Relaxed point defects in Al7Te8Sb2 (P1)

Each is one defect in a periodic cell, named by the atoms that it adds and removes. Nearby atoms may have rearranged, and its site needn't be the most stable one. Unless it was free, the lattice is the bulk crystal's, which may come from another functional.

Te in place of one Al atom (Al27Sb8Te33, charge -5), relaxed in r2SCAN+rVV10:
68
Lattice="0.0763 10.3131 10.2483 10.2985 -10.296 0.0413 10.3619 0.0866 -10.3119" pbc="T T T"
Al 18.248 -6.63 -8.673
Te 12.735 -0.518 -8.435
Te 9.805 2.217 -7.529
Te 17.458 -4.856 -6.993
Te 13.93 -6.825 -6.89
Al 11.896 -2.462 -6.797
Te 9.539 -1.81 -5.758
Sb 14.107 -2.899 -5.298
Te 12.127 0.997 -4.325
Te 10.979 4.799 -4.302
Te 11.991 -5.243 -4.119
Al 9.76 -3.789 -3.933
Al 20.034 -3.252 -3.891
Al 16.732 -0.698 -3.644
Al 12.982 -1.394 -3.415
Te 17.521 -3.171 -3.28
Al 6.342 -0.621 -3.273
Te 7.125 -3.133 -3.149
Sb 15.599 -6.59 -3.026
Te 8.422 0.881 -2.63
Al 13.851 1.86 -2.457
Al 13.848 -8.435 -2.284
Te 11.097 -2.453 -1.855
Te 14.869 -0.507 -1.723
Te 4.408 -0.538 -1.464
Al 7.105 2.85 -1.3
Sb 14.812 -4.672 -1.045
Al 19.862 -0.333 -0.918
Te 8.916 4.635 -0.875
Te 8.739 -5.861 -0.727
Al 6.854 -3.95 -0.701
Al 9.629 -0.553 -0.716
Te 12.294 2.714 -0.529
Te 12.358 -7.416 -0.384
Al 7.028 6.377 -0.384
Te 18.261 -1.627 0.612
Al 0.618 0.97 0.628
Te 7.725 -1.864 0.713
Te 16.561 1.864 0.768
Al 14.467 3.536 0.788
Al 4.494 3.731 0.847
Al 11.06 0.833 0.91
Te 6.19 1.805 0.902
Te 11.322 -4.202 1.784
Te 13.16 -0.504 1.868
Te 11.036 5.885 1.93
Te 6.244 6.052 2.192
Al 8.931 -3.289 2.573
Te 9.822 2.005 2.816
Al 8.634 6.362 3.117
Te 3.599 3.421 3.414
Al 12.204 -2.316 3.515
Al 1.055 4.142 3.539
Al 3.442 0.799 3.886
Al 11.091 4.028 3.888
Al 13.938 0.941 4.021
Sb 5.537 -0.751 4.166
Te 9.777 -1.582 4.407
Sb 5.689 9.604 4.418
Te 8.557 4.507 5.042
Sb 3.913 7.395 5.121
Te 12.196 1.026 6.065
Al 2.763 8.959 6.922
Te 8.348 0.909 7.321
Sb 5.026 3.911 7.298
Te 0.807 7.929 8.388
Al 6.949 2.707 8.672
Sb 4.379 5.607 9.554

Te in place of one Al atom (Al27Sb8Te33, charge +2, atomic moments summing to 0.6 μB), relaxed in r2SCAN+rVV10:
68
Lattice="0.0763 10.3131 10.2483 10.2985 -10.296 0.0413 10.3619 0.0866 -10.3119" pbc="T T T"
Al 18.255 -6.655 -8.524
Te 9.802 2.225 -7.304
Te 17.388 -4.85 -6.882
Te 13.899 -6.811 -6.782
Al 12.146 -2.283 -6.781
Te 9.745 -1.549 -5.812
Sb 14.226 -2.921 -5.228
Te 12.191 1.001 -4.222
Te 10.812 -5.646 -4.121
Te 11.051 4.799 -4.127
Al 9.769 -3.314 -3.848
Al 20.185 -3.225 -3.769
Al 13.184 -1.327 -3.391
Al 16.816 -0.685 -3.447
Al 6.349 -0.622 -3.436
Te 17.588 -3.24 -3.287
Te 7.25 -3.132 -3.086
Sb 15.284 -6.305 -2.958
Te 8.262 1.217 -3.003
Al 13.938 1.875 -2.385
Al 13.771 -8.426 -2.294
Te 11.404 -2.614 -1.816
Te 14.932 -0.498 -1.576
Te 4.514 -0.474 -1.528
Al 6.886 2.906 -1.483
Te 9.468 -0.569 -0.834
Sb 14.747 -4.618 -0.703
Al 17.311 -3.825 -0.726
Al 19.899 -0.418 -0.692
Te 8.761 -5.869 -0.559
Al 6.881 -3.993 -0.581
Te 8.828 4.537 -0.646
Te 12.283 2.778 -0.516
Te 12.2 -7.495 -0.386
Te 18.05 -1.758 0.749
Al 14.488 3.611 0.84
Al 0.58 0.92 0.906
Al 11.085 0.955 0.914
Te 6.169 1.864 0.876
Te 16.524 1.871 0.935
Al 4.092 3.561 0.888
Te 7.556 -1.98 1.084
Al 7.947 3.674 1.701
Te 11.342 6.102 1.817
Te 11.302 -4.254 1.91
Te 2.609 -0.471 1.899
Te 13.008 -0.507 1.891
Al 8.953 7.063 2.567
Al 8.982 -3.381 2.812
Te 9.773 2.136 2.892
Te 7.149 5.424 3.39
Te 3.666 3.48 3.52
Al 12.176 -2.359 3.607
Al 11.399 4.179 3.632
Al 1.08 4.132 3.707
Al 3.543 0.849 4.024
Al 13.918 0.879 4.047
Sb 5.609 -0.807 4.34
Sb 5.668 9.494 4.283
Te 9.787 -1.572 4.545
Sb 3.91 7.349 5.176
Te 12.171 0.992 6.067
Al 2.769 8.943 6.978
Sb 5.138 3.882 7.348
Te 8.433 0.849 7.575
Te 0.878 7.91 8.565
Al 6.978 2.693 8.842
Sb 4.387 5.633 9.522

Te in place of one Al atom (Al27Sb8Te33, charge -2, atomic moments summing to 0.5 μB), loosely relaxed in r2SCAN+rVV10:
68
Lattice="0.0763 10.3131 10.2483 10.2985 -10.296 0.0413 10.3619 0.0866 -10.3119" pbc="T T T"
Al 18.255 -6.718 -8.428
Te 9.875 2.138 -7.362
Al 12.205 -2.24 -6.758
Te 14.029 -6.85 -6.747
Te 17.559 -5.157 -6.522
Te 9.749 -1.584 -5.878
Sb 14.252 -2.843 -5.17
Te 12.197 1.02 -4.213
Te 11.112 4.875 -4.203
Te 11.231 -5.305 -4.047
Al 20.031 -3.249 -3.825
Al 9.882 -3.118 -3.695
Al 6.403 -0.692 -3.525
Te 8.1 1.253 -3.423
Al 13.066 -1.395 -3.271
Al 16.789 -0.721 -3.344
Te 7.276 -3.251 -3.216
Te 17.545 -3.235 -3.031
Sb 15.193 -6.191 -2.942
Al 13.808 -8.411 -2.339
Al 13.904 1.815 -2.326
Al 6.845 2.828 -1.767
Te 11.16 -2.132 -1.71
Te 4.497 -0.531 -1.65
Te 14.894 -0.514 -1.504
Te 8.865 4.415 -0.935
Sb 14.669 -4.481 -0.674
Al 6.9 -3.953 -0.668
Al 19.983 -0.468 -0.703
Te 12.14 -7.518 -0.488
Te 8.709 -5.901 -0.489
Te 12.384 2.798 -0.379
Al 6.988 6.145 -0.204
Te 9.059 0.503 -0.052
Te 5.948 1.891 0.667
Te 7.88 8.507 0.703
Al 4.001 3.66 0.781
Al 0.684 0.863 0.874
Al 14.593 3.622 0.867
Te 16.548 1.798 0.983
Te 7.193 -2.093 1.106
Al 11.168 1.092 1.208
Al 8.307 3.011 1.241
Te 11.519 6.131 1.783
Te 11.113 -4.221 1.854
Te 13.011 -0.57 1.921
Te 2.729 -0.442 1.928
Al 9.096 7.004 2.489
Te 7.227 5.234 2.628
Al 8.685 -3.412 2.752
Te 9.977 2.322 3.214
Te 3.605 3.534 3.434
Al 12.032 -2.4 3.583
Al 1.014 4.157 3.628
Al 11.587 4.347 3.746
Al 13.966 0.807 4.028
Al 3.582 0.919 4.091
Sb 5.615 9.321 4.249
Sb 5.654 -0.717 4.442
Te 9.644 -1.595 4.48
Sb 3.78 7.249 5.119
Te 12.191 0.992 6.022
Al 2.743 8.918 6.89
Sb 5.155 3.757 7.359
Te 8.448 0.822 7.63
Te 0.865 7.866 8.457
Al 6.984 2.637 8.901
Sb 4.444 5.575 9.468

Te in place of one Al atom (Al27Sb8Te33, charge -4, atomic moments summing to 0.6 μB), loosely relaxed in r2SCAN+rVV10:
68
Lattice="0.0763 10.3131 10.2483 10.2985 -10.296 0.0413 10.3619 0.0866 -10.3119" pbc="T T T"
Al 18.246 -6.607 -8.668
Te 9.784 2.22 -7.493
Te 17.439 -4.857 -6.977
Te 13.899 -6.803 -6.909
Al 12.055 -2.391 -6.769
Te 9.687 -1.651 -5.765
Sb 14.189 -2.881 -5.235
Te 12.163 1.022 -4.301
Te 10.968 4.802 -4.298
Te 11.957 -5.213 -4.186
Al 9.728 -3.705 -4.01
Al 19.971 -3.271 -3.918
Al 16.764 -0.758 -3.562
Al 12.997 -1.375 -3.393
Al 6.3 -0.623 -3.343
Te 17.502 -3.23 -3.183
Te 7.114 -3.118 -3.231
Sb 15.522 -6.496 -2.921
Te 8.366 0.884 -2.677
Al 13.892 1.863 -2.44
Al 13.809 -8.454 -2.345
Te 11.045 -2.437 -1.907
Te 14.869 -0.511 -1.68
Te 4.383 -0.538 -1.516
Al 7.064 2.807 -1.296
Te 8.942 4.531 -0.851
Sb 14.785 -4.679 -0.808
Al 6.861 -3.931 -0.767
Al 9.591 -0.527 -0.751
Al 19.89 -0.465 -0.84
Te 8.738 -5.838 -0.722
Te 12.169 -7.526 -0.49
Te 12.312 2.735 -0.545
Al 7.005 6.007 0
Te 18.071 -1.732 0.6
Te 7.694 -1.853 0.68
Al 4.178 3.47 0.719
Al 0.588 0.858 0.751
Te 16.567 1.877 0.787
Al 14.479 3.556 0.776
Al 11.021 0.875 0.862
Te 6.11 1.797 0.912
Te 11.273 -4.205 1.773
Te 13.092 -0.508 1.827
Te 2.518 -0.545 1.897
Te 11.21 6.018 1.872
Al 8.875 7.145 2.507
Al 8.885 -3.279 2.556
Te 6.781 5.703 2.737
Te 9.79 2.06 2.761
Te 3.577 3.462 3.363
Al 12.151 -2.311 3.493
Al 1.029 4.159 3.546
Al 11.052 4.101 3.79
Al 3.514 0.85 3.952
Al 13.894 0.949 3.951
Sb 5.602 -0.728 4.239
Te 9.732 -1.578 4.399
Sb 5.641 9.606 4.351
Te 8.682 4.456 5.144
Sb 3.875 7.397 5.08
Te 12.163 1.032 6.003
Al 2.724 8.968 6.881
Sb 5.085 3.874 7.263
Te 8.393 0.824 7.452
Te 0.805 7.856 8.366
Al 6.983 2.698 8.692
Sb 4.397 5.592 9.486

Te in place of one Sb atom (Al28Sb7Te33, charge +1), loosely relaxed in r2SCAN+rVV10:
68
Lattice="0.0763 10.3131 10.2483 10.2985 -10.296 0.0413 10.3619 0.0866 -10.3119" pbc="T T T"
Al 18.296 -6.621 -8.562
Te 9.853 2.282 -7.312
Te 17.444 -4.849 -6.92
Te 13.987 -6.803 -6.759
Al 12.145 -2.29 -6.778
Te 9.72 -1.527 -5.895
Sb 14.149 -2.912 -5.145
Te 11.011 -5.513 -4.151
Te 12.181 1.059 -4.218
Al 9.762 -3.277 -3.911
Al 16.743 -0.75 -3.429
Te 7.175 -3.355 -3.335
Te 17.577 -3.308 -3.31
Al 13.037 -1.327 -3.332
Al 6.377 -0.831 -3.325
Sb 15.427 -6.46 -2.934
Te 8.38 0.792 -2.743
Al 13.831 -8.491 -2.277
Al 13.928 1.825 -2.342
Te 11.123 -2.404 -1.814
Te 4.474 -0.604 -1.521
Te 14.873 -0.562 -1.547
Al 6.983 2.686 -1.477
Sb 14.763 -4.662 -0.776
Al 6.95 -4.019 -0.754
Al 17.335 -3.976 -0.747
Al 9.558 -0.536 -0.698
Te 8.89 4.408 -0.701
Te 8.807 -5.919 -0.633
Al 19.848 -0.423 -0.635
Te 12.263 -7.558 -0.384
Te 12.367 2.769 -0.439
Te 7.676 -1.887 0.676
Te 18.026 -1.86 0.728
Al 4.203 3.542 0.834
Al 14.575 3.593 0.847
Al 0.608 0.899 0.93
Al 11.014 0.911 0.873
Te 6.217 1.781 0.933
Te 16.599 1.844 0.942
Al 8.021 3.6 1.679
Te 11.271 -4.191 1.767
Te 11.401 6.109 1.771
Te 2.636 -0.472 1.925
Te 13.045 -0.465 1.944
Al 8.999 7.017 2.529
Al 8.87 -3.293 2.578
Te 9.873 2.18 2.933
Te 7.189 5.377 3.327
Al 12.049 -2.33 3.523
Te 3.698 3.47 3.463
Al 1.144 4.205 3.556
Al 11.464 4.214 3.619
Al 3.567 0.842 4.071
Al 13.848 0.918 4.059
Te 9.663 -1.505 4.396
Sb 5.595 -0.861 4.354
Te 5.526 9.488 4.45
Sb 3.586 7.15 5.248
Te 1.143 5.097 6.025
Te 12.16 0.993 6.098
Al 9.77 -3.209 6.427
Al 2.67 8.925 7.011
Sb 5.144 3.793 7.34
Te 8.4 0.766 7.586
Te 0.774 7.902 8.542
Al 7 2.649 8.832
Sb 4.46 5.594 9.494

Te in place of one Sb atom (Al28Sb7Te33, charge -1), loosely relaxed in r2SCAN+rVV10:
68
Lattice="0.0763 10.3131 10.2483 10.2985 -10.296 0.0413 10.3619 0.0866 -10.3119" pbc="T T T"
Al 18.262 -6.659 -8.577
Te 9.857 2.174 -7.484
Te 17.387 -4.902 -6.94
Te 13.857 -6.642 -6.823
Al 12.121 -2.271 -6.777
Te 9.708 -1.491 -5.879
Sb 16.546 -9.152 -5.323
Sb 14.141 -2.926 -5.163
Te 10.498 4.544 -4.276
Te 10.955 -5.498 -4.191
Te 12.17 0.993 -4.218
Al 9.717 -3.259 -3.905
Al 20.072 -3.322 -3.874
Te 7.132 -3.203 -3.389
Al 16.714 -0.75 -3.406
Al 6.502 -0.562 -3.422
Te 17.506 -3.288 -3.274
Al 13.037 -1.379 -3.315
Sb 15.597 -6.696 -3.109
Te 8.622 0.75 -2.399
Al 13.917 -8.574 -2.327
Al 13.894 1.826 -2.346
Te 11.156 -2.51 -1.798
Te 4.543 -0.671 -1.57
Te 14.84 -0.553 -1.529
Al 7.053 2.648 -1.426
Sb 14.749 -4.69 -0.81
Al 6.923 -3.97 -0.83
Te 8.759 -5.899 -0.653
Al 17.257 -3.973 -0.708
Al 19.908 -0.519 -0.722
Te 8.869 4.468 -0.632
Te 12.318 -7.57 -0.452
Al 9.727 -0.666 -0.472
Te 12.331 2.707 -0.415
Te 7.697 -1.931 0.731
Te 18.02 -1.816 0.711
Al 0.664 0.856 0.783
Al 4.176 3.612 0.848
Al 14.521 3.626 0.831
Te 16.534 1.857 0.909
Al 11.229 0.772 1.04
Te 6.174 1.806 0.983
Al 8.017 3.579 1.703
Te 11.329 6.176 1.742
Te 11.288 -4.249 1.892
Te 2.654 -0.481 1.913
Te 13.294 -0.488 2.164
Al 8.952 7.074 2.534
Al 8.856 -3.368 2.613
Te 9.889 2.142 2.932
Te 7.219 5.364 3.366
Te 3.635 3.476 3.506
Al 12.125 -2.362 3.599
Al 11.374 4.261 3.568
Al 1.044 4.099 3.661
Al 3.549 0.85 4.066
Al 14.145 1.078 4.206
Sb 5.577 -0.847 4.374
Te 9.702 -1.633 4.459
Te 3.553 7.125 5.273
Te 12.22 0.952 6.07
Al 2.752 8.896 6.952
Sb 5.123 3.779 7.3
Te 8.382 0.757 7.581
Te 0.825 7.809 8.437
Al 6.966 2.645 8.82
Sb 4.437 5.589 9.436

Te in place of one Sb atom (Al28Sb7Te33, charge -3), loosely relaxed in r2SCAN+rVV10:
68
Lattice="0.0763 10.3131 10.2483 10.2985 -10.296 0.0413 10.3619 0.0866 -10.3119" pbc="T T T"
Al 18.247 -6.652 -8.546
Te 9.859 2.2 -7.458
Te 17.341 -4.915 -6.931
Te 13.881 -6.672 -6.804
Al 12.075 -2.254 -6.77
Te 9.663 -1.508 -5.862
Sb 16.549 -9.187 -5.329
Sb 14.027 -2.943 -5.114
Te 10.553 4.787 -4.316
Te 10.993 -5.507 -4.182
Te 12.084 1.046 -4.177
Al 9.794 -3.253 -3.845
Al 16.743 -0.861 -3.457
Te 7.232 -3.26 -3.357
Al 6.47 -0.623 -3.442
Te 17.746 -3.256 -3.343
Al 12.993 -1.332 -3.299
Sb 15.574 -6.67 -3.078
Al 13.93 -8.632 -2.375
Te 8.6 0.702 -2.401
Al 13.865 1.771 -2.308
Te 11.168 -2.478 -1.72
Te 4.533 -0.706 -1.604
Te 14.86 -0.593 -1.552
Al 7.052 2.623 -1.449
Al 17.31 -3.957 -0.871
Sb 14.792 -4.709 -0.824
Al 6.896 -4.037 -0.838
Al 19.95 -0.496 -0.781
Te 8.884 4.435 -0.676
Te 8.749 -5.934 -0.631
Te 12.344 -7.592 -0.48
Al 9.633 -0.687 -0.404
Te 12.327 2.553 -0.314
Te 18.068 -1.841 0.642
Te 7.593 -2.003 0.694
Al 0.633 0.893 0.78
Al 4.192 3.582 0.829
Al 14.513 3.566 0.848
Te 16.544 1.826 0.941
Te 6.196 1.782 0.968
Al 11.146 0.65 1.207
Al 8.018 3.595 1.661
Te 11.328 6.187 1.734
Te 2.6 -0.462 1.925
Te 11.242 -4.077 2.073
Te 13.143 -0.646 2.357
Al 8.939 7.077 2.516
Al 8.762 -3.245 2.72
Te 9.861 2.22 2.98
Te 7.211 5.366 3.335
Te 3.61 3.47 3.472
Al 11.415 4.281 3.564
Al 1.026 4.161 3.659
Al 12.18 -2.48 4.144
Al 3.471 0.858 4.105
Al 14.139 1.017 4.203
Te 9.044 -1.208 4.266
Sb 5.451 -0.895 4.365
Te 4.194 7.258 5.181
Al 10.288 -2.926 5.895
Te 12.223 0.878 6.063
Al 2.798 8.735 6.783
Sb 5.102 3.707 7.313
Te 8.349 0.758 7.56
Te 0.848 7.828 8.36
Al 6.957 2.602 8.844
Sb 4.408 5.52 9.427

Te in place of one Sb atom (Al28Sb7Te33, charge -2, atomic moments summing to 0.4 μB), loosely relaxed in r2SCAN+rVV10:
68
Lattice="0.0763 10.3131 10.2483 10.2985 -10.296 0.0413 10.3619 0.0866 -10.3119" pbc="T T T"
Al 18.254 -6.661 -8.575
Te 9.851 2.157 -7.504
Te 17.336 -4.909 -6.963
Te 13.85 -6.683 -6.815
Al 12.121 -2.263 -6.775
Te 9.705 -1.488 -5.883
Sb 16.521 -9.16 -5.322
Sb 14.116 -2.945 -5.148
Te 10.486 4.519 -4.263
Te 10.96 -5.488 -4.196
Te 12.167 0.99 -4.204
Al 9.727 -3.249 -3.895
Te 7.138 -3.213 -3.407
Al 16.749 -0.821 -3.415
Al 6.487 -0.57 -3.42
Te 17.702 -3.285 -3.343
Al 13.033 -1.387 -3.306
Sb 15.633 -6.697 -3.127
Te 8.629 0.736 -2.413
Al 13.933 -8.553 -2.322
Al 13.899 1.778 -2.322
Te 11.15 -2.508 -1.776
Te 4.576 -0.631 -1.524
Te 14.864 -0.601 -1.531
Al 7.08 2.648 -1.436
Al 6.889 -4.006 -0.864
Sb 14.819 -4.676 -0.832
Al 17.338 -3.959 -0.806
Al 19.972 -0.519 -0.772
Te 8.747 -5.909 -0.657
Te 8.915 4.45 -0.648
Al 9.694 -0.672 -0.451
Te 12.35 -7.525 -0.44
Te 12.344 2.608 -0.365
Te 7.634 -1.963 0.663
Te 18.078 -1.818 0.665
Al 0.687 0.878 0.757
Al 14.524 3.588 0.845
Te 16.537 1.829 0.922
Al 4.216 3.646 0.853
Te 6.195 1.82 0.979
Al 11.207 0.697 1.122
Al 8.033 3.601 1.683
Te 11.352 6.194 1.722
Te 2.656 -0.467 1.923
Te 11.218 -4.203 2.039
Te 13.146 -0.637 2.332
Al 8.971 7.081 2.514
Al 8.766 -3.298 2.632
Te 9.889 2.19 2.945
Te 7.226 5.385 3.343
Te 3.631 3.492 3.508
Al 11.389 4.286 3.556
Al 1.021 4.071 3.698
Al 11.849 -2.425 3.977
Al 3.546 0.864 4.078
Te 9.347 -1.3 4.247
Al 14.109 1.017 4.211
Sb 5.542 -0.869 4.381
Te 3.722 7.242 5.276
Al 9.978 -3.278 6.108
Te 12.217 0.948 6.116
Al 2.808 8.895 6.993
Sb 5.106 3.74 7.307
Te 8.372 0.757 7.574
Te 0.84 7.797 8.369
Al 6.959 2.621 8.832
Sb 4.405 5.545 9.431
